Relaxed structures from a DFT study of the ligand transfer O* + SiF4 → O-SiF3* + F*, which hands F to a top Zn atom (originally bonded to 3 O) on bare wurtzite ZnO(10-10)

They can include metastable forms and reference structures, such as a clean host or a free molecule. Learned potentials proposed many of the starting structures, and made any amorphous part.

A slab (F4O64SiZn64), relaxed in r2SCAN+rVV10 with the first 64 atoms held:
133
Lattice="12.232 0 0 -5.4269 10.9622 0 0 0 25" pbc="T T F"
O 2.527 0.332 6
O 8.643 0.332 6
O 4.228 3.072 6
O 10.344 3.072 6
O -0.187 5.813 6
O 5.929 5.813 6
O 1.514 8.554 6
O 7.63 8.554 6
Zn 0.992 1.289 6.344
Zn 7.108 1.289 6.344
Zn 2.693 4.03 6.344
Zn 8.809 4.03 6.344
Zn -1.722 6.77 6.344
Zn 4.394 6.77 6.344
Zn -0.02 9.511 6.344
Zn 6.096 9.511 6.344
Zn 3.892 1.382 6.815
Zn 10.008 1.382 6.815
Zn -0.522 4.123 6.815
Zn 5.593 4.123 6.815
Zn 1.179 6.863 6.815
Zn 7.295 6.863 6.815
Zn -3.236 9.604 6.815
Zn 2.88 9.604 6.815
O 5.562 0.35 6.964
O 11.678 0.35 6.964
O 1.147 3.091 6.964
O 7.263 3.091 6.964
O 2.848 5.832 6.964
O 8.964 5.832 6.964
O -1.566 8.572 6.964
O 4.55 8.572 6.964
O 3.349 1.715 8.765
O 9.465 1.715 8.765
O -1.066 4.455 8.765
O 5.05 4.455 8.765
O 0.635 7.196 8.765
O 6.751 7.196 8.765
O -3.779 9.936 8.765
O 2.336 9.936 8.765
Zn 6.102 0.01 8.878
Zn 12.218 0.01 8.878
Zn 1.687 2.75 8.878
Zn 7.803 2.75 8.878
Zn 3.389 5.491 8.878
Zn 9.505 5.491 8.878
Zn -1.026 8.231 8.878
Zn 5.09 8.231 8.878
Zn 3.021 0.02 9.675
Zn 9.136 0.02 9.675
Zn 4.722 2.76 9.675
Zn 10.838 2.76 9.675
Zn 0.307 5.501 9.675
Zn 6.423 5.501 9.675
Zn 2.008 8.242 9.675
Zn 8.124 8.242 9.675
O 0.285 1.722 9.758
O 6.401 1.722 9.758
O 1.986 4.463 9.758
O 8.102 4.463 9.758
O -2.428 7.203 9.758
O 3.688 7.203 9.758
O -0.727 9.944 9.758
O 5.389 9.944 9.758
O 2.496 0.34 11.564
O 8.607 0.352 11.564
Zn 0.821 1.391 11.637
Zn 6.926 1.395 11.648
O 4.206 3.083 11.562
O 10.318 3.101 11.565
Zn 2.527 4.126 11.637
Zn 8.632 4.123 11.633
O -0.214 5.827 11.555
O 5.905 5.832 11.564
Zn -1.878 6.86 11.613
Zn 4.22 6.869 11.638
O 1.476 8.56 11.565
O 7.59 8.575 11.557
Zn -0.189 9.617 11.633
Zn 5.911 9.617 11.64
Zn 10.008 1.388 12.446
Zn 2.871 9.599 12.447
O 11.674 0.35 12.544
Zn 3.889 1.377 12.454
O 1.157 3.08 12.542
Zn -0.493 4.123 12.464
Zn 5.593 4.124 12.454
O 2.857 5.818 12.544
O 8.961 5.846 12.533
Zn 1.19 6.832 12.464
Zn 7.29 6.878 12.457
O -1.588 8.557 12.532
O 4.541 8.566 12.545
Zn -3.255 9.598 12.457
O 5.556 0.34 12.562
O 7.262 3.091 12.562
O -1.062 4.463 14.345
O 0.633 7.19 14.345
O 3.334 1.736 14.359
O 9.473 1.707 14.367
O 5.025 4.464 14.359
Zn 9.479 5.409 14.382
O 6.778 7.184 14.369
Zn -0.963 8.286 14.382
O -3.755 9.924 14.367
O 2.348 9.935 14.367
Zn -0.002 0.028 14.479
Zn 6.106 0.011 14.518
Zn 7.803 2.743 14.518
Zn 1.665 2.799 14.504
Zn 3.331 5.486 14.506
Zn 5.077 8.209 14.481
Zn -1.215 2.67 14.989
Zn 4.884 2.664 14.984
Zn 6.557 5.391 15.007
Zn 2.174 8.124 14.988
Zn -2.244 10.915 15.007
Zn 3.916 10.856 14.976
Zn 8.111 8.255 15.201
O 0.322 1.705 15.306
O 6.422 1.709 15.32
O 1.959 4.476 15.325
O 8.126 4.463 15.298
Zn 0.379 5.457 15.255
O -2.375 7.169 15.343
O 3.72 7.175 15.308
O -0.717 9.92 15.297
O 5.462 9.897 15.286
F -0.734 6.146 16.814
Si -2.194 7.059 17.006
F -3.692 7.996 17.132
F -2.863 5.87 17.806
F -1.419 8.181 17.805

A slab (F4O64SiZn64), relaxed in r2SCAN+rVV10 with the first 64 atoms held:
133
Lattice="12.232 0 0 -5.4269 10.9622 0 0 0 25" pbc="T T F"
O 2.527 0.332 6
O 8.643 0.332 6
O 4.228 3.072 6
O 10.344 3.072 6
O -0.187 5.813 6
O 5.929 5.813 6
O 1.514 8.554 6
O 7.63 8.554 6
Zn 0.992 1.289 6.344
Zn 7.108 1.289 6.344
Zn 2.693 4.03 6.344
Zn 8.809 4.03 6.344
Zn -1.722 6.77 6.344
Zn 4.394 6.77 6.344
Zn -0.02 9.511 6.344
Zn 6.096 9.511 6.344
Zn 3.892 1.382 6.815
Zn 10.008 1.382 6.815
Zn -0.522 4.123 6.815
Zn 5.593 4.123 6.815
Zn 1.179 6.863 6.815
Zn 7.295 6.863 6.815
Zn -3.236 9.604 6.815
Zn 2.88 9.604 6.815
O 5.562 0.35 6.964
O 11.678 0.35 6.964
O 1.147 3.091 6.964
O 7.263 3.091 6.964
O 2.848 5.832 6.964
O 8.964 5.832 6.964
O -1.566 8.572 6.964
O 4.55 8.572 6.964
O 3.349 1.715 8.765
O 9.465 1.715 8.765
O -1.066 4.455 8.765
O 5.05 4.455 8.765
O 0.635 7.196 8.765
O 6.751 7.196 8.765
O -3.779 9.936 8.765
O 2.336 9.936 8.765
Zn 6.102 0.01 8.878
Zn 12.218 0.01 8.878
Zn 1.687 2.75 8.878
Zn 7.803 2.75 8.878
Zn 3.389 5.491 8.878
Zn 9.505 5.491 8.878
Zn -1.026 8.231 8.878
Zn 5.09 8.231 8.878
Zn 3.021 0.02 9.675
Zn 9.136 0.02 9.675
Zn 4.722 2.76 9.675
Zn 10.838 2.76 9.675
Zn 0.307 5.501 9.675
Zn 6.423 5.501 9.675
Zn 2.008 8.242 9.675
Zn 8.124 8.242 9.675
O 0.285 1.722 9.758
O 6.401 1.722 9.758
O 1.986 4.463 9.758
O 8.102 4.463 9.758
O -2.428 7.203 9.758
O 3.688 7.203 9.758
O -0.727 9.944 9.758
O 5.389 9.944 9.758
O 5.873 5.824 11.536
O 7.61 8.59 11.535
O 2.504 0.306 11.594
O 8.601 0.377 11.556
Zn 0.835 1.364 11.638
Zn 6.918 1.404 11.635
O 4.217 3.091 11.589
O 10.325 3.074 11.561
Zn 2.525 4.123 11.637
Zn 8.654 4.099 11.601
O -0.216 5.812 11.573
Zn -1.871 6.893 11.624
Zn 4.213 6.887 11.642
O 1.46 8.572 11.556
Zn 5.928 9.605 11.638
Zn -0.215 9.629 11.653
Zn 10.045 1.354 12.439
Zn 7.301 6.859 12.377
Zn 2.846 9.626 12.434
Zn 3.886 1.372 12.465
O 1.157 3.067 12.546
O 7.247 3.126 12.545
Zn -0.506 4.091 12.458
Zn 5.575 4.174 12.507
O 2.849 5.819 12.549
O 8.964 5.802 12.485
Zn 1.18 6.862 12.452
O 4.508 8.6 12.514
O 11.698 0.327 12.567
O 5.569 0.36 12.573
O -1.569 8.567 12.562
Zn -3.268 9.561 12.551
O 6.74 7.226 14.173
O 9.45 1.738 14.321
Zn -2.664 5.602 14.32
O 3.356 1.7 14.39
Zn 7.762 2.699 14.377
O -1.098 4.425 14.374
O 0.638 7.203 14.366
Zn 5.105 8.267 14.436
O 2.32 9.943 14.358
Zn 6.086 0.032 14.534
Zn 1.672 2.734 14.498
O 5.127 4.484 14.46
Zn 3.378 5.476 14.489
Zn -1.046 8.262 14.523
O -3.803 9.82 14.478
Zn 6.807 10.933 14.528
Zn 4.873 2.665 15.027
Zn 0.451 5.398 14.974
Zn 2.21 8.127 14.964
Zn -2.293 10.847 15.016
Zn 3.863 10.897 14.968
Zn -1.241 2.623 15.08
O 0.322 1.679 15.32
O 6.451 1.745 15.345
O 2 4.44 15.289
Zn 6.352 5.693 15.291
O -2.402 7.18 15.278
O 3.762 7.173 15.27
Zn 8.138 8.008 15.306
O 5.386 9.935 15.314
O -0.706 9.952 15.334
O 8.16 4.472 15.407
F 7.16 6.719 16.696
F 9.595 2.997 16.948
Si 8.613 4.272 16.94
F 9.494 5.388 17.581
F 7.403 3.921 17.865

A slab (F4O64SiZn64), relaxed in r2SCAN+rVV10 with the first 64 atoms held:
133
Lattice="12.232 0 0 -5.4269 10.9622 0 0 0 25" pbc="T T F"
O 2.527 0.332 6
O 8.643 0.332 6
O 4.228 3.072 6
O 10.344 3.072 6
O -0.187 5.813 6
O 5.929 5.813 6
O 1.514 8.554 6
O 7.63 8.554 6
Zn 0.992 1.289 6.344
Zn 7.108 1.289 6.344
Zn 2.693 4.03 6.344
Zn 8.809 4.03 6.344
Zn -1.722 6.77 6.344
Zn 4.394 6.77 6.344
Zn -0.02 9.511 6.344
Zn 6.096 9.511 6.344
Zn 3.892 1.382 6.815
Zn 10.008 1.382 6.815
Zn -0.522 4.123 6.815
Zn 5.593 4.123 6.815
Zn 1.179 6.863 6.815
Zn 7.295 6.863 6.815
Zn -3.236 9.604 6.815
Zn 2.88 9.604 6.815
O 5.562 0.35 6.964
O 11.678 0.35 6.964
O 1.147 3.091 6.964
O 7.263 3.091 6.964
O 2.848 5.832 6.964
O 8.964 5.832 6.964
O -1.566 8.572 6.964
O 4.55 8.572 6.964
O 3.349 1.715 8.765
O 9.465 1.715 8.765
O -1.066 4.455 8.765
O 5.05 4.455 8.765
O 0.635 7.196 8.765
O 6.751 7.196 8.765
O -3.779 9.936 8.765
O 2.336 9.936 8.765
Zn 6.102 0.01 8.878
Zn 12.218 0.01 8.878
Zn 1.687 2.75 8.878
Zn 7.803 2.75 8.878
Zn 3.389 5.491 8.878
Zn 9.505 5.491 8.878
Zn -1.026 8.231 8.878
Zn 5.09 8.231 8.878
Zn 3.021 0.02 9.675
Zn 9.136 0.02 9.675
Zn 4.722 2.76 9.675
Zn 10.838 2.76 9.675
Zn 0.307 5.501 9.675
Zn 6.423 5.501 9.675
Zn 2.008 8.242 9.675
Zn 8.124 8.242 9.675
O 0.285 1.722 9.758
O 6.401 1.722 9.758
O 1.986 4.463 9.758
O 8.102 4.463 9.758
O -2.428 7.203 9.758
O 3.688 7.203 9.758
O -0.727 9.944 9.758
O 5.389 9.944 9.758
O 5.873 5.824 11.536
O 7.611 8.59 11.535
O 2.504 0.306 11.594
O 8.601 0.377 11.556
Zn 0.835 1.364 11.638
Zn 6.918 1.404 11.635
O 4.217 3.091 11.589
O 10.325 3.074 11.561
Zn 2.525 4.123 11.637
Zn 8.654 4.099 11.601
O -0.216 5.812 11.573
Zn -1.871 6.893 11.624
Zn 4.213 6.886 11.642
O 1.46 8.572 11.556
Zn 5.928 9.605 11.638
Zn -0.215 9.629 11.653
Zn 10.045 1.354 12.439
Zn 7.302 6.859 12.377
Zn 2.846 9.626 12.434
Zn 3.886 1.372 12.465
O 1.157 3.067 12.546
O 7.247 3.126 12.545
Zn -0.506 4.091 12.458
Zn 5.575 4.174 12.507
O 2.849 5.819 12.549
O 8.964 5.802 12.485
Zn 1.18 6.861 12.453
O 4.508 8.6 12.514
O 11.698 0.327 12.567
O 5.569 0.36 12.573
O -1.569 8.567 12.562
Zn -3.268 9.561 12.551
O 6.74 7.227 14.173
O 9.45 1.738 14.321
Zn -2.665 5.602 14.32
O 3.357 1.7 14.39
Zn 7.762 2.699 14.377
O -1.098 4.425 14.374
O 0.638 7.203 14.366
Zn 5.105 8.267 14.436
O 2.32 9.943 14.358
Zn 6.087 0.032 14.534
Zn 1.672 2.735 14.499
O 5.127 4.484 14.461
Zn 3.378 5.476 14.489
Zn -1.046 8.262 14.523
O -3.803 9.82 14.478
Zn 6.807 10.933 14.528
Zn 4.873 2.665 15.027
Zn 0.451 5.398 14.974
Zn 2.21 8.127 14.964
Zn -2.293 10.847 15.016
Zn 3.863 10.897 14.968
Zn -1.241 2.623 15.079
O 0.322 1.679 15.32
O 6.451 1.745 15.345
O 1.999 4.44 15.289
Zn 6.352 5.694 15.291
O -2.402 7.18 15.278
O 3.763 7.173 15.27
Zn 8.138 8.008 15.306
O 5.386 9.935 15.314
O -0.705 9.952 15.334
O 8.159 4.472 15.407
F 7.16 6.721 16.695
F 9.591 2.995 16.948
Si 8.612 4.272 16.94
F 9.494 5.387 17.58
F 7.401 3.923 17.865

A slab (F4O64SiZn64), relaxed in r2SCAN+rVV10 with the first 64 atoms held:
133
Lattice="12.232 0 0 -5.4269 10.9622 0 0 0 25" pbc="T T F"
O 2.527 0.332 6
O 8.643 0.332 6
O 4.228 3.072 6
O 10.344 3.072 6
O -0.187 5.813 6
O 5.929 5.813 6
O 1.514 8.554 6
O 7.63 8.554 6
Zn 0.992 1.289 6.344
Zn 7.108 1.289 6.344
Zn 2.693 4.03 6.344
Zn 8.809 4.03 6.344
Zn -1.722 6.77 6.344
Zn 4.394 6.77 6.344
Zn -0.02 9.511 6.344
Zn 6.096 9.511 6.344
Zn 3.892 1.382 6.815
Zn 10.008 1.382 6.815
Zn -0.522 4.123 6.815
Zn 5.593 4.123 6.815
Zn 1.179 6.863 6.815
Zn 7.295 6.863 6.815
Zn -3.236 9.604 6.815
Zn 2.88 9.604 6.815
O 5.562 0.35 6.964
O 11.678 0.35 6.964
O 1.147 3.091 6.964
O 7.263 3.091 6.964
O 2.848 5.832 6.964
O 8.964 5.832 6.964
O -1.566 8.572 6.964
O 4.55 8.572 6.964
O 3.349 1.715 8.765
O 9.465 1.715 8.765
O -1.066 4.455 8.765
O 5.05 4.455 8.765
O 0.635 7.196 8.765
O 6.751 7.196 8.765
O -3.779 9.936 8.765
O 2.336 9.936 8.765
Zn 6.102 0.01 8.878
Zn 12.218 0.01 8.878
Zn 1.687 2.75 8.878
Zn 7.803 2.75 8.878
Zn 3.389 5.491 8.878
Zn 9.505 5.491 8.878
Zn -1.026 8.231 8.878
Zn 5.09 8.231 8.878
Zn 3.021 0.02 9.675
Zn 9.136 0.02 9.675
Zn 4.722 2.76 9.675
Zn 10.838 2.76 9.675
Zn 0.307 5.501 9.675
Zn 6.423 5.501 9.675
Zn 2.008 8.242 9.675
Zn 8.124 8.242 9.675
O 0.285 1.722 9.758
O 6.401 1.722 9.758
O 1.986 4.463 9.758
O 8.102 4.463 9.758
O -2.428 7.203 9.758
O 3.688 7.203 9.758
O -0.727 9.944 9.758
O 5.389 9.944 9.758
O 2.507 0.369 11.536
O 7.575 8.564 11.536
O 8.588 0.35 11.556
Zn 0.824 1.384 11.638
O 4.205 3.046 11.594
O 10.303 3.117 11.556
Zn 2.536 4.103 11.638
Zn 8.62 4.144 11.635
O -0.205 5.815 11.561
O 5.918 5.832 11.589
Zn -1.876 6.84 11.601
Zn 4.226 6.863 11.637
O 1.485 8.553 11.573
Zn -0.169 9.634 11.623
Zn 5.914 9.626 11.642
Zn 6.913 1.408 11.653
Zn 9.974 1.404 12.434
Zn -0.486 4.095 12.439
Zn -3.228 9.599 12.377
O 11.636 0.378 12.513
Zn 5.587 4.112 12.464
O 2.858 5.807 12.546
O 8.949 5.867 12.544
Zn 1.196 6.831 12.458
Zn 7.277 6.914 12.506
O -1.565 8.543 12.486
Zn 2.882 9.602 12.452
O 5.559 0.346 12.562
Zn 3.86 1.339 12.552
O 1.167 3.068 12.567
O 7.27 3.101 12.573
O 4.551 8.559 12.55
O -3.791 9.967 14.172
O -1.083 4.479 14.321
Zn -0.959 8.343 14.32
Zn 0.001 0.046 14.435
O 9.448 1.722 14.357
O 5.057 4.439 14.39
Zn 9.461 5.441 14.377
O 0.606 7.166 14.374
O 2.338 9.943 14.365
Zn 6.082 0.041 14.523
O 3.324 1.598 14.478
Zn 1.703 2.712 14.528
Zn 7.788 2.774 14.534
Zn 3.373 5.474 14.498
O 6.83 7.223 14.46
Zn 5.083 8.216 14.489
Zn 4.835 2.624 15.016
Zn -1.242 2.676 14.968
Zn 6.571 5.405 15.028
Zn 2.157 8.138 14.974
Zn 3.911 10.867 14.963
Zn 0.459 5.364 15.079
O 0.281 1.714 15.313
O 6.423 1.731 15.334
O 2.021 4.42 15.321
O 8.151 4.486 15.346
O 3.704 7.178 15.288
Zn 8.055 8.434 15.291
O -0.702 9.922 15.278
O 5.463 9.914 15.268
Zn -2.395 10.749 15.307
O -2.37 7.213 15.407
F -3.371 9.464 16.695
F -0.938 5.736 16.949
Si -1.918 7.012 16.941
F -1.038 8.127 17.583
F -3.13 6.662 17.865
